Relaxed point defects in Te5SnMgCa3 (R-3m)

Each is one defect in a periodic cell, named by the atoms that it adds and removes. Nearby atoms may have rearranged, and its site needn't be the most stable one. Unless it was free, the lattice is the bulk crystal's, which may come from another functional.

One interstitial H atom (Ca24HMg8Sn8Te40, charge +1), loosely relaxed in r2SCAN+rVV10:
81
Lattice="-8.8603 0 0 -4.4302 -7.6733 0 -4.4302 -2.5578 36.1896" pbc="T T T"
Te -8.893 -7.631 0.002
Te -4.446 -7.627 0.002
Te -6.706 -3.797 0.014
Sn -9.168 -5.035 1.645
Sn -4.474 -5.075 1.816
Sn -6.696 -1.283 1.858
Sn -2.234 -1.299 1.86
H -7.721 -5.962 2.625
Te -11.033 -6.311 3.7
Te -8.828 -2.547 3.695
Te -4.39 -2.453 3.725
Te -6.442 -6.3 3.877
Mg -8.871 -7.677 5.426
Mg -11.1 -3.844 5.37
Mg -6.646 -3.796 5.412
Mg -13.159 -7.84 5.462
Te -4.443 -5.194 6.926
Te -8.884 -5.135 6.944
Te -2.21 -1.318 6.943
Te -6.611 -1.334 6.989
Ca -11.074 -6.414 8.894
Ca -6.655 -6.423 8.875
Ca -8.869 -2.592 8.902
Ca -4.403 -2.618 8.895
Te -13.288 -7.692 10.696
Te -8.853 -7.706 10.69
Te -11.065 -3.866 10.713
Te -6.635 -3.862 10.694
Ca -8.85 -5.145 12.585
Ca -4.431 -5.139 12.589
Ca -6.642 -1.298 12.577
Ca -2.211 -1.295 12.585
Te -11.07 -6.41 14.407
Te -6.639 -6.41 14.414
Te -8.854 -2.573 14.405
Te -4.426 -2.57 14.406
Ca -13.285 -7.684 16.274
Ca -8.858 -7.683 16.274
Ca -11.072 -3.845 16.27
Ca -6.641 -3.843 16.273
Te -13.287 -5.118 18.114
Te -8.858 -5.117 18.113
Te -11.073 -1.281 18.114
Te -6.641 -1.281 18.116
Ca -11.075 -6.388 19.961
Ca -6.645 -6.388 19.962
Ca -8.86 -2.552 19.962
Ca -4.43 -2.552 19.962
Te -13.294 -7.659 21.821
Te -8.865 -7.66 21.821
Te -11.08 -3.823 21.819
Te -6.65 -3.823 21.821
Ca -15.512 -8.934 23.648
Ca -13.295 -5.094 23.648
Ca -8.871 -5.093 23.649
Ca -11.082 -8.931 23.653
Te -11.091 -6.367 25.532
Te -6.661 -6.366 25.52
Te -8.876 -2.531 25.532
Te -4.442 -2.532 25.53
Ca -13.32 -7.631 27.338
Ca -8.867 -7.633 27.334
Ca -11.09 -3.801 27.347
Ca -6.661 -3.809 27.335
Te -11.095 -8.897 29.245
Te -15.529 -8.908 29.277
Te -13.309 -5.061 29.278
Te -8.874 -5.071 29.282
Mg -11.117 -6.383 30.794
Mg -6.677 -6.363 30.831
Mg -8.879 -2.5 30.788
Mg -4.526 -2.506 30.793
Te -13.358 -7.672 32.484
Te -8.92 -7.662 32.505
Te -11.165 -3.822 32.462
Te -6.742 -3.829 32.499
Sn -15.546 -8.948 34.301
Sn -11.11 -8.915 34.342
Sn -13.327 -5.036 34.283
Sn -9.039 -5.036 34.282
Te -6.73 -6.283 36.152

One interstitial H atom (Ca24HMg8Sn8Te40, charge -1), relaxed in r2SCAN+rVV10:
81
Lattice="-8.8603 0 0 -4.4302 -7.6733 0 -4.4302 -2.5578 36.1896" pbc="T T T"
Sn -8.893 -5.136 1.82
Sn -4.43 -5.137 1.853
Sn -6.656 -1.288 1.858
Sn -2.198 -1.273 1.921
Te -10.992 -6.337 3.571
Te -4.3 -2.472 3.64
Te -6.607 -6.299 3.741
Te -8.809 -2.525 3.716
Mg -13.453 -7.754 5.333
Mg -8.794 -7.709 5.294
Mg -11.081 -3.763 5.293
Mg -6.731 -3.909 6.004
Te -4.298 -5.211 6.818
Te -6.669 -1.14 6.795
Te -9.097 -5.243 6.877
Te -2.26 -1.307 7.034
H -6.714 -3.903 8.033
Ca -4.696 -2.715 8.744
Ca -6.679 -6.166 8.771
Ca -8.671 -2.708 8.767
Ca -11.119 -6.427 8.906
Te -8.869 -7.704 10.646
Te -11.104 -3.829 10.642
Te -13.331 -7.7 10.662
Te -6.665 -3.85 10.956
Ca -8.93 -5.153 12.538
Ca -2.233 -1.289 12.491
Ca -4.388 -5.143 12.55
Ca -6.65 -1.231 12.553
Te -6.657 -6.412 14.4
Te -8.882 -2.559 14.404
Te -4.424 -2.555 14.417
Te -11.083 -6.4 14.46
Ca -13.318 -7.687 16.246
Ca -6.651 -3.841 16.216
Ca -8.84 -7.681 16.253
Ca -11.073 -3.817 16.254
Te -15.505 -8.954 18.132
Te -8.858 -5.114 18.105
Te -4.434 -5.116 18.099
Te -6.647 -1.283 18.098
Ca -11.073 -6.393 19.941
Ca -6.64 -6.389 19.954
Ca -8.851 -2.559 19.954
Ca -4.432 -2.56 19.951
Te -13.278 -7.67 21.8
Te -8.856 -7.67 21.797
Te -11.069 -3.836 21.797
Te -6.635 -3.835 21.802
Ca -15.496 -8.949 23.654
Ca -11.065 -8.949 23.66
Ca -13.28 -5.112 23.66
Ca -8.852 -5.112 23.658
Te -11.06 -6.386 25.495
Te -6.632 -6.389 25.492
Te -8.848 -2.55 25.492
Te -4.413 -2.548 25.493
Ca -13.277 -7.667 27.366
Ca -8.842 -7.665 27.369
Ca -11.059 -3.826 27.369
Ca -6.63 -3.83 27.362
Te -15.478 -8.934 29.222
Te -11.049 -8.937 29.211
Te -13.266 -5.099 29.211
Te -8.832 -5.096 29.217
Mg -11.077 -6.402 30.876
Mg -6.642 -6.394 30.878
Mg -8.852 -2.565 30.878
Mg -4.434 -2.566 30.877
Te -13.295 -7.691 32.419
Te -8.876 -7.692 32.42
Te -11.091 -3.858 32.417
Te -6.651 -3.855 32.426
Sn -11.056 -8.922 34.341
Sn -13.261 -5.101 34.34
Sn -8.849 -5.093 34.338
Sn -15.484 -8.928 34.358
Te -17.659 -10.195 36.132
Te -11.024 -6.365 36.119
Te -13.262 -10.211 36.155
Te -6.623 -6.356 36.159

One interstitial H atom (Ca24HMg8Sn8Te40, atomic moments summing to 0.6 μB), loosely relaxed in r2SCAN+rVV10:
81
Lattice="-8.8603 0 0 -4.4302 -7.6733 0 -4.4302 -2.5578 36.1896" pbc="T T T"
Te -4.455 -7.64 -0.002
Te -6.695 -3.806 0.012
Sn -9.12 -4.977 1.717
Sn -4.476 -5.123 1.862
Sn -6.684 -1.274 1.859
Sn -2.261 -1.254 1.851
H -7.807 -5.966 2.565
Te -10.97 -6.299 3.714
Te -8.81 -2.579 3.722
Te -4.398 -2.48 3.734
Te -6.32 -6.489 3.915
Mg -6.614 -3.882 5.345
Mg -8.796 -7.668 5.355
Mg -11.086 -3.833 5.366
Mg -13.148 -7.765 5.46
Te -8.854 -5.153 6.959
Te -4.408 -5.124 7.014
Te -6.609 -1.332 6.976
Te -2.201 -1.338 7.001
Ca -11.058 -6.413 8.869
Ca -6.635 -6.419 8.857
Ca -8.848 -2.596 8.875
Ca -4.398 -2.588 8.905
Te -13.28 -7.695 10.71
Te -8.849 -7.689 10.723
Te -11.052 -3.865 10.739
Te -6.637 -3.862 10.724
Ca -8.848 -5.135 12.583
Ca -4.423 -5.136 12.573
Ca -6.641 -1.294 12.569
Ca -2.205 -1.293 12.573
Te -11.07 -6.408 14.422
Te -6.637 -6.408 14.422
Te -8.853 -2.568 14.421
Te -4.426 -2.569 14.416
Ca -13.287 -7.681 16.266
Ca -8.858 -7.679 16.265
Ca -11.073 -3.843 16.263
Ca -6.643 -3.844 16.264
Te -8.861 -5.115 18.114
Te -4.432 -5.116 18.113
Te -6.645 -1.282 18.113
Te -2.216 -1.279 18.112
Ca -11.08 -6.388 19.965
Ca -6.649 -6.388 19.966
Ca -8.865 -2.551 19.966
Ca -4.433 -2.552 19.967
Te -13.299 -7.658 21.811
Te -8.87 -7.659 21.812
Te -11.084 -3.822 21.811
Te -6.655 -3.822 21.812
Ca -15.517 -8.933 23.661
Ca -11.089 -8.931 23.665
Ca -13.302 -5.095 23.663
Ca -8.875 -5.095 23.662
Te -11.093 -6.365 25.51
Te -6.666 -6.368 25.502
Te -8.879 -2.533 25.505
Te -4.447 -2.528 25.51
Ca -13.318 -7.642 27.345
Ca -6.668 -3.809 27.35
Ca -8.881 -7.635 27.355
Ca -11.096 -3.8 27.361
Te -15.528 -8.895 29.24
Te -11.102 -8.911 29.223
Te -13.313 -5.08 29.235
Te -8.878 -5.066 29.249
Mg -11.132 -6.363 30.836
Mg -8.912 -2.518 30.841
Mg -4.517 -2.519 30.832
Mg -6.698 -6.366 30.861
Te -8.988 -7.652 32.447
Te -11.217 -3.789 32.422
Te -13.372 -7.676 32.466
Te -6.746 -3.836 32.469
Sn -15.553 -8.902 34.303
Sn -11.119 -8.905 34.349
Sn -13.351 -5.056 34.326
Sn -8.986 -5.044 34.303
Te -6.823 -6.262 36.061
Te -13.365 -10.164 36.165
